Relaxed surfaces of HfSnB (P-3m1)

Miller indices refer to the conventional cell with roughly a = 3.2 Å, c = 11.0 Å. A slab's termination, or an adsorbate's site, needn't be the most stable one. Unless it was free, the lattice is the bulk crystal's, which may come from another functional.

A (0001) slab (2 B, 2 Hf and 2 Sn atoms), relaxed in r2SCAN:
6
Lattice="3.239 0 0 -1.6195 2.8051 0 0 0 23.1229" pbc="T T F"
Sn 0 1.87 7.328
Hf 0 0 9.909
B 1.619 0.935 11.548
B 0 1.87 11.575
Hf 0 0 13.214
Sn 1.619 0.935 15.795

A (11-21) slab (14 B, 14 Hf and 14 Sn atoms), relaxed in r2SCAN:
42
Lattice="5.6101 0 0 2.8051 10.8957 0 0 0 25.8164" pbc="T T F"
Sn 1.765 1.301 7.456
Hf 5.642 3.85 7.951
B 1.89 5.339 8.27
B 3.747 5.302 8.259
Hf 5.617 6.815 8.38
Sn 4.06 9.388 8.46
Sn 4.579 1.152 8.812
Hf 2.805 3.493 9.477
B 4.688 5.105 9.804
B 6.551 5.089 9.805
Hf 2.83 6.748 9.949
Sn 6.759 9.195 9.899
Sn 1.75 0.818 10.582
Hf 5.593 3.212 11.085
B 1.873 4.867 11.346
B 3.747 4.85 11.343
Hf 5.637 6.498 11.6
Sn 3.88 8.911 11.804
Sn 4.59 0.495 12.247
Hf 2.793 2.946 12.642
B 4.666 4.617 12.909
B 6.555 4.594 12.908
Hf 2.817 6.265 13.175
Sn 6.63 8.716 13.57
Sn 1.73 0.3 14.012
Hf 5.583 2.712 14.216
B 3.737 4.344 14.47
B 1.863 4.361 14.473
Hf 5.627 5.999 14.731
Sn 3.86 8.393 15.235
Sn 4.461 0.015 15.918
Hf 2.78 2.462 15.867
B 4.669 4.122 16.011
B 6.532 4.106 16.013
Hf 2.805 5.718 16.339
Sn 6.641 8.059 17.005
Hf 5.603 2.396 17.437
Sn 4.355 10.718 17.356
B 3.721 3.872 17.547
B 1.863 3.908 17.557
Hf 5.578 5.361 17.865
Sn 3.845 7.91 18.36

A (11-22) slab (14 B, 14 Hf and 14 Sn atoms), relaxed in r2SCAN with the first 18 atoms held:
42
Lattice="5.6101 0 0 0 11.251 0 0 0 26.6441" pbc="T T F"
Hf 0 2.642 11.295
Sn 0.935 8.583 11.389
B 1.87 4.238 11.774
B 3.74 4.216 11.768
Hf 0 5.812 12.248
Sn 4.675 11.122 12.153
Hf 2.805 2.176 12.846
Sn 3.74 8.116 12.94
B 0.935 3.75 13.319
B 4.675 3.772 13.325
Sn 1.87 10.656 13.704
Hf 2.805 5.346 13.799
Hf 0 1.709 14.397
Sn 0.935 7.65 14.491
B 1.87 3.305 14.876
B 3.74 3.283 14.87
Hf 0 4.879 15.349
Sn 4.675 10.19 15.255
Sn 1.818 1.257 7.538
Hf 0.043 3.77 8.271
Sn 4.671 0.86 8.778
B 1.886 5.192 8.822
B 3.743 5.163 8.802
Hf 5.598 6.638 9.171
Hf 2.821 3.171 9.719
Sn 3.856 9.173 9.823
B 0.942 4.687 10.289
B 4.687 4.699 10.29
Sn 1.832 0.326 10.431
Hf 2.82 6.302 10.699
Hf 2.79 1.219 15.945
Sn 3.778 7.196 16.213
B 0.923 2.822 16.355
B 4.668 2.834 16.355
Sn 1.754 9.599 16.821
Hf 2.789 4.35 16.925
Hf 0.012 0.883 17.473
B 3.724 2.329 17.822
B 1.867 2.358 17.842
Sn 0.939 6.661 17.866
Hf 5.567 3.751 18.373
Sn 3.792 6.264 19.106

A (11-23) slab (16 B, 16 Hf and 16 Sn atoms), relaxed in r2SCAN with the first 16 atoms held:
48
Lattice="5.6101 0 0 2.8051 11.8194 0 0 0 26.6951" pbc="T T F"
Sn 6.545 7.948 11.326
Hf 5.61 5.088 11.813
Hf 2.805 1.405 11.929
Sn 4.675 10.365 12.416
B 0.935 2.904 12.605
B 4.675 2.925 12.614
Sn 3.74 7.282 12.803
Hf 2.805 4.423 13.29
Hf 5.61 0.74 13.405
Sn 7.48 9.7 13.893
B 3.74 2.238 14.081
B 1.87 2.259 14.09
Sn 6.545 6.616 14.279
Hf 5.61 3.757 14.766
Hf 2.805 0.074 14.882
Sn 4.675 9.034 15.369
Hf 5.611 3.563 7.634
Sn 4.733 0.683 7.717
B 1.9 4.85 8.303
B 3.757 4.858 8.313
Sn 6.729 9.327 8.278
Hf 5.641 6.324 8.827
Hf 2.843 2.764 9.026
Sn 4.663 11.768 9.13
Sn 3.855 8.721 9.592
B 4.697 4.25 9.741
B 6.562 4.231 9.732
Hf 2.83 5.787 10.303
Hf 5.628 2.079 10.462
Sn 7.421 11.069 10.738
B 1.88 3.595 11.163
B 3.749 3.572 11.156
B 0.925 1.567 15.533
B 4.666 1.59 15.54
Sn 3.799 5.913 15.957
Hf 2.787 3.083 16.233
Hf 2.78 11.195 16.392
B 1.853 0.931 16.963
B 3.718 0.913 16.954
Sn 7.365 8.261 17.103
Sn 6.557 5.214 17.565
Hf 5.572 2.399 17.669
Hf 5.579 10.658 17.868
B 0.905 0.313 18.393
B 4.658 0.304 18.383
Sn 4.491 7.654 18.417
Sn 3.683 4.479 18.978
Hf 2.804 1.599 19.062

A (22-43) slab (28 B, 28 Hf and 28 Sn atoms), relaxed in r2SCAN with the first 34 atoms held:
84
Lattice="5.6101 0 0 2.8051 22.0903 0 0 0 27.0555" pbc="T T F"
Sn 4.675 11.448 11.45
B 3.74 4.532 11.55
B 1.87 4.554 11.555
Sn 3.74 19.728 11.656
Hf 5.61 6.158 11.917
Hf 2.805 13.796 11.979
Sn 4.675 0.225 12.24
B 4.675 15.421 12.345
B 6.545 15.399 12.34
Sn 3.74 8.505 12.446
Hf 2.805 17.025 12.707
Hf 2.805 2.572 12.769
Sn 1.87 11.092 13.029
B 0.935 4.176 13.13
B 4.675 4.198 13.135
Sn 6.545 19.372 13.236
Hf 2.805 5.801 13.497
Hf 5.61 13.439 13.559
Sn 4.675 21.959 13.819
B 3.74 15.043 13.92
B 7.48 15.065 13.925
Sn 6.545 8.149 14.026
Hf 5.61 2.216 14.349
Hf 5.61 16.668 14.287
Sn 4.675 10.736 14.609
B 1.87 3.842 14.715
B 3.74 3.819 14.71
Sn 3.74 19.016 14.816
Hf 5.61 5.445 15.077
Hf 2.805 13.083 15.139
Sn 7.48 21.603 15.399
B 4.675 14.709 15.505
B 6.545 14.687 15.5
Sn 3.74 7.793 15.606
Sn 1.824 1.246 7.541
Hf 5.662 3.802 8.104
Sn 4.549 12.136 8.3
B 3.751 5.232 8.518
B 1.899 5.265 8.54
Sn 4.673 0.954 8.813
Hf 5.619 6.727 8.755
Hf 2.828 14.679 8.893
Sn 4.04 9.274 9.139
B 4.68 16.139 9.324
B 6.543 16.106 9.313
Hf 2.826 3.325 9.593
Sn 1.782 11.913 9.613
Hf 2.786 17.615 9.571
B 0.949 4.888 10.042
B 4.694 4.9 10.04
Sn 6.668 20.194 10.051
Hf 2.829 6.546 10.316
Hf 5.603 14.199 10.387
Sn 1.828 0.552 10.49
Sn 6.738 8.991 10.49
B 3.736 15.76 10.833
B 7.483 15.773 10.833
Hf 5.622 17.396 11.115
Hf 5.611 2.93 11.203
Hf 2.793 1.845 15.94
Hf 2.804 16.311 15.853
B 0.932 3.468 16.223
B 4.679 3.481 16.223
Sn 1.678 10.25 16.565
Sn 6.587 18.688 16.565
Hf 2.812 5.042 16.669
Hf 5.586 12.695 16.739
B 3.721 14.341 17.016
B 1.856 14.352 17.014
Sn 4.552 21.137 17.004
Sn 1.023 7.328 17.442
Hf 5.629 1.626 17.484
Hf 5.589 15.916 17.463
B 1.872 3.135 17.742
B 3.735 3.102 17.732
Sn 4.376 9.967 17.916
Hf 5.587 4.562 18.163
Sn 3.742 18.286 18.243
Hf 2.797 12.514 18.3
B 4.664 14.009 18.537
B 6.516 13.975 18.516
Sn 3.866 7.105 18.755
Hf 2.753 15.439 18.952
Sn 6.591 17.994 19.514

A (22-43) slab (28 B, 28 Hf and 28 Sn atoms), relaxed in r2SCAN with the first 34 atoms held:
84
Lattice="5.6101 0 0 2.8051 22.0903 0 0 0 25.997" pbc="T T F"
Sn 4.675 11.448 10.92
B 3.74 4.532 11.021
B 1.87 4.554 11.026
Sn 3.74 19.728 11.127
Hf 5.61 6.158 11.388
Hf 2.805 13.796 11.45
Sn 4.675 0.225 11.71
B 4.675 15.421 11.816
B 6.545 15.399 11.811
Sn 3.74 8.505 11.917
Hf 2.805 2.572 12.24
Hf 2.805 17.025 12.178
Sn 1.87 11.092 12.5
B 0.935 4.176 12.601
B 4.675 4.198 12.606
Sn 6.545 19.372 12.707
Hf 2.805 5.801 12.968
Hf 5.61 13.439 13.029
Sn 4.675 21.959 13.29
B 3.74 15.043 13.391
B 7.48 15.065 13.396
Sn 6.545 8.149 13.497
Hf 5.61 2.216 13.819
Hf 5.61 16.668 13.757
Sn 4.675 10.736 14.08
B 1.87 3.842 14.186
B 3.74 3.819 14.181
Sn 3.74 19.016 14.287
Hf 5.61 5.445 14.547
Hf 2.805 13.083 14.609
Sn 7.48 21.603 14.87
B 4.675 14.709 14.976
B 6.545 14.687 14.971
Sn 3.74 7.793 15.077
Hf 5.63 3.853 7.573
Sn 4.55 12.121 7.765
Sn 3.389 20.55 7.898
B 1.912 5.235 7.996
B 3.751 5.222 7.995
Sn 4.769 1.109 8.163
Hf 5.622 6.73 8.235
Hf 2.833 14.668 8.359
Sn 4.028 9.268 8.596
B 4.683 16.119 8.788
B 6.551 16.094 8.776
Hf 2.814 17.644 8.984
Hf 2.836 3.305 9.096
Sn 1.793 11.907 9.081
Sn 6.446 20.048 9.43
B 0.95 4.89 9.517
B 4.695 4.896 9.517
Sn 2 0.561 9.73
Hf 2.83 6.54 9.774
Hf 5.61 14.191 9.856
Sn 6.728 8.983 9.971
B 3.739 15.759 10.295
B 7.491 15.783 10.294
Hf 5.621 17.384 10.572
Hf 5.624 2.915 10.654
Hf 2.791 16.325 15.343
Hf 2.794 1.857 15.425
B 0.924 3.458 15.703
B 4.676 3.482 15.702
Sn 1.688 10.258 16.026
Hf 2.805 5.05 16.14
Hf 5.585 12.701 16.223
Sn 6.415 18.68 16.267
B 3.72 14.345 16.48
B 1.855 14.351 16.48
Sn 4.775 21.283 16.567
Sn 1.012 7.334 16.916
Hf 5.58 15.936 16.901
Hf 5.602 1.597 17.013
B 1.864 3.147 17.221
B 3.732 3.122 17.209
Sn 4.387 9.972 17.401
Hf 5.582 4.573 17.638
Hf 2.793 12.511 17.762
Sn 3.646 18.132 17.834
B 4.665 14.019 18.002
B 6.503 14.006 18.001
Sn 7.831 20.781 18.099
Sn 3.865 7.12 18.232
Hf 2.786 15.388 18.424

A (22-41) slab (28 B, 28 Hf and 28 Sn atoms), relaxed in r2SCAN with the first 34 atoms held:
84
Lattice="5.6101 0 0 2.8051 21.6102 0 0 0 26.1059" pbc="T T F"
Hf 5.61 3.479 10.91
B 1.87 5.141 11.035
B 3.74 5.118 11.033
Hf 5.61 6.78 11.158
Sn 3.74 9.18 11.339
Sn 1.87 11.824 11.537
Hf 5.61 14.224 11.718
B 3.74 15.862 11.841
B 7.48 15.885 11.843
Hf 5.61 17.524 11.966
Sn 3.74 19.924 12.146
Sn 4.675 0.958 12.345
Hf 2.805 3.358 12.525
B 0.935 4.997 12.648
B 4.675 5.02 12.65
Hf 2.805 6.658 12.773
Sn 6.545 9.058 12.954
Sn 4.675 11.702 13.152
Hf 2.805 14.102 13.333
B 6.545 15.741 13.456
B 4.675 15.764 13.458
Hf 2.805 17.403 13.581
Sn 6.545 19.803 13.761
Sn 1.87 0.837 13.96
Hf 5.61 3.236 14.14
B 1.87 4.898 14.265
B 3.74 4.875 14.263
Hf 5.61 6.537 14.388
Sn 3.74 8.937 14.569
Sn 1.87 11.581 14.767
Hf 5.61 13.981 14.948
B 3.74 15.62 15.071
B 7.48 15.643 15.072
Hf 5.61 17.282 15.196
Sn 1.748 1.29 7.426
Hf 5.63 3.867 7.73
B 3.73 5.342 7.93
B 1.873 5.375 7.939
Hf 5.593 6.861 7.935
Sn 3.871 9.427 8.073
Sn 1.742 12.069 8.276
Hf 5.633 14.627 8.522
B 3.748 16.096 8.74
B 7.5 16.127 8.741
Sn 4.034 20.194 8.726
Sn 4.577 1.245 8.815
Hf 5.616 17.614 8.752
Hf 2.8 3.623 9.283
Sn 6.661 9.291 9.361
B 0.931 5.238 9.483
B 4.678 5.257 9.482
Hf 2.809 6.889 9.522
Sn 4.557 12.009 9.567
Hf 2.803 14.367 10.085
Sn 6.725 20.102 10.151
B 4.684 16 10.291
B 6.551 15.992 10.293
Hf 2.827 17.661 10.316
Sn 1.779 1.046 10.58
Sn 3.831 19.715 15.526
Hf 2.783 3.1 15.79
B 0.926 4.761 15.815
B 4.67 4.769 15.813
Sn 4.496 0.658 15.955
Hf 2.807 6.393 16.021
Sn 6.663 8.751 16.539
Hf 2.801 13.872 16.584
B 4.679 15.523 16.622
B 6.542 15.503 16.624
Sn 4.559 11.469 16.745
Hf 2.81 17.138 16.823
Sn 6.643 19.515 17.291
Sn 1.576 0.567 17.38
Hf 5.604 3.146 17.354
B 3.72 4.633 17.365
B 1.862 4.665 17.366
Hf 5.587 6.133 17.584
Sn 3.869 8.691 17.829
Sn 1.739 11.334 18.033
Hf 5.627 13.9 18.171
B 3.737 15.385 18.167
B 7.49 15.419 18.176
Hf 5.59 16.894 18.376
Sn 3.862 19.471 18.68

A (11-20) slab (14 B, 14 Hf and 14 Sn atoms), relaxed in r2SCAN:
42
Lattice="5.6101 0 0 0 10.7747 0 0 0 24.717" pbc="T T F"
Sn 4.573 1.326 7.433
Sn 1.037 9.448 7.433
Hf 2.819 3.894 7.547
Hf 2.792 6.88 7.547
B 0.929 5.372 7.661
B 4.681 5.403 7.661
Sn 1.765 1.368 8.771
Sn 3.846 9.407 8.771
Hf 5.604 3.747 9.129
Hf 0.006 7.028 9.129
B 1.872 5.395 9.216
B 3.738 5.38 9.216
Sn 4.586 1.265 10.645
Sn 1.024 9.51 10.645
Hf 2.792 3.71 10.769
B 0.941 5.375 10.774
B 4.669 5.4 10.774
Hf 2.818 7.064 10.769
Sn 1.78 1.263 12.358
Hf 5.591 3.712 12.358
B 1.865 5.393 12.358
B 3.745 5.382 12.358
Hf 0.019 7.063 12.358
Sn 3.83 9.512 12.358
Hf 2.792 3.71 13.948
B 0.941 5.375 13.943
B 4.669 5.4 13.943
Hf 2.818 7.064 13.948
Sn 4.586 1.265 14.072
Sn 1.024 9.51 14.072
B 1.872 5.395 15.501
B 3.738 5.38 15.501
Hf 5.604 3.747 15.588
Hf 0.006 7.028 15.588
Sn 1.765 1.368 15.946
Sn 3.846 9.407 15.946
B 0.929 5.372 17.056
B 4.681 5.403 17.056
Hf 2.819 3.894 17.17
Hf 2.792 6.88 17.17
Sn 4.573 1.326 17.284
Sn 1.037 9.448 17.284

A (10-11) slab (10 B, 10 Hf and 10 Sn atoms), relaxed in r2SCAN with the first 10 atoms held:
30
Lattice="3.239 0 0 1.6195 11.1339 0 0 0 27.6738" pbc="T T F"
Hf 3.239 5.402 11.539
B 1.619 3.576 12.03
B 3.239 3.318 12.929
Hf 1.619 1.492 13.42
Sn 1.619 10.061 13.719
Sn 3.239 7.259 13.955
Hf 1.619 4.695 14.254
B 3.239 2.869 14.745
B 1.619 2.611 15.644
Hf 3.239 0.785 16.135
B 3.239 4.664 7.742
Sn 3.239 0.463 7.953
Hf 1.619 3.046 8.016
Sn 3.239 8.755 8.362
Hf 1.619 6.039 8.702
B 3.239 4.27 9.424
B 1.619 4.022 10.27
Hf 3.239 2.195 10.709
Sn 3.239 10.779 10.774
Sn 1.619 7.991 11.11
Sn 3.239 9.33 16.563
Sn 1.619 6.541 16.9
Hf 3.239 3.992 16.965
B 1.619 2.165 17.403
B 3.239 1.916 18.249
Hf 1.619 0.148 18.972
Sn 1.619 8.566 19.312
Hf 1.619 3.141 19.658
Sn 3.239 5.723 19.721
B 3.239 1.523 19.932

A (21-30) slab (22 B, 22 Hf and 22 Sn atoms), relaxed in r2SCAN with the first 22 atoms held:
66
Lattice="8.5696 0 0 0 10.7747 0 0 0 26.3089" pbc="T T F"
Sn 3.673 1.326 11.387
B 3.673 5.399 11.387
B 5.509 5.376 11.741
Sn 5.509 9.449 11.741
Hf 7.345 3.732 12.094
Hf 7.345 7.042 12.094
Sn 0.612 1.326 12.448
B 0.612 5.399 12.448
B 2.448 5.376 12.801
Sn 2.448 9.449 12.801
Hf 4.285 3.732 13.154
Hf 4.285 7.042 13.154
Sn 6.121 1.326 13.508
B 6.121 5.399 13.508
B 7.957 5.376 13.861
Sn 7.957 9.449 13.861
Hf 1.224 3.732 14.215
Hf 1.224 7.042 14.215
Sn 3.061 1.326 14.568
B 3.061 5.399 14.568
B 4.897 5.376 14.921
Sn 4.897 9.449 14.921
Sn 0.68 9.401 7.53
B 0.746 5.421 7.704
Hf 2.457 3.899 7.89
Hf 2.462 6.898 7.888
Sn 0.775 1.457 7.996
Sn 3.883 1.324 8.417
B 4.272 5.402 8.373
Sn 6.134 9.482 8.51
B 6.043 5.384 8.719
Hf 7.947 3.9 8.832
Hf 7.932 6.941 8.846
Sn 3.142 9.399 9.293
B 1.263 5.406 9.376
B 3.063 5.378 9.715
Sn 6.915 1.341 9.98
Hf 4.911 3.737 9.985
Hf 4.901 7.054 9.973
B 6.72 5.416 10.38
Sn 0.081 9.462 10.566
B 8.56 5.383 10.7
Hf 1.815 3.713 11.043
Hf 1.833 7.054 11.071
Hf 6.736 3.721 15.238
Hf 6.754 7.062 15.265
B 0.01 5.392 15.608
Sn 8.488 1.313 15.743
B 1.85 5.358 15.929
Hf 3.668 3.72 16.336
Hf 3.658 7.038 16.324
Sn 1.655 9.433 16.329
B 5.507 5.397 16.594
B 7.307 5.369 16.933
Sn 5.427 1.376 17.016
Hf 0.638 3.833 17.463
Hf 0.623 6.874 17.477
B 2.527 5.391 17.59
Sn 2.436 1.293 17.799
B 4.298 5.372 17.936
Sn 4.687 9.45 17.892
Sn 7.795 9.318 18.313
Hf 6.108 3.877 18.421
Hf 6.113 6.876 18.419
B 7.824 5.354 18.605
Sn 7.89 1.374 18.779
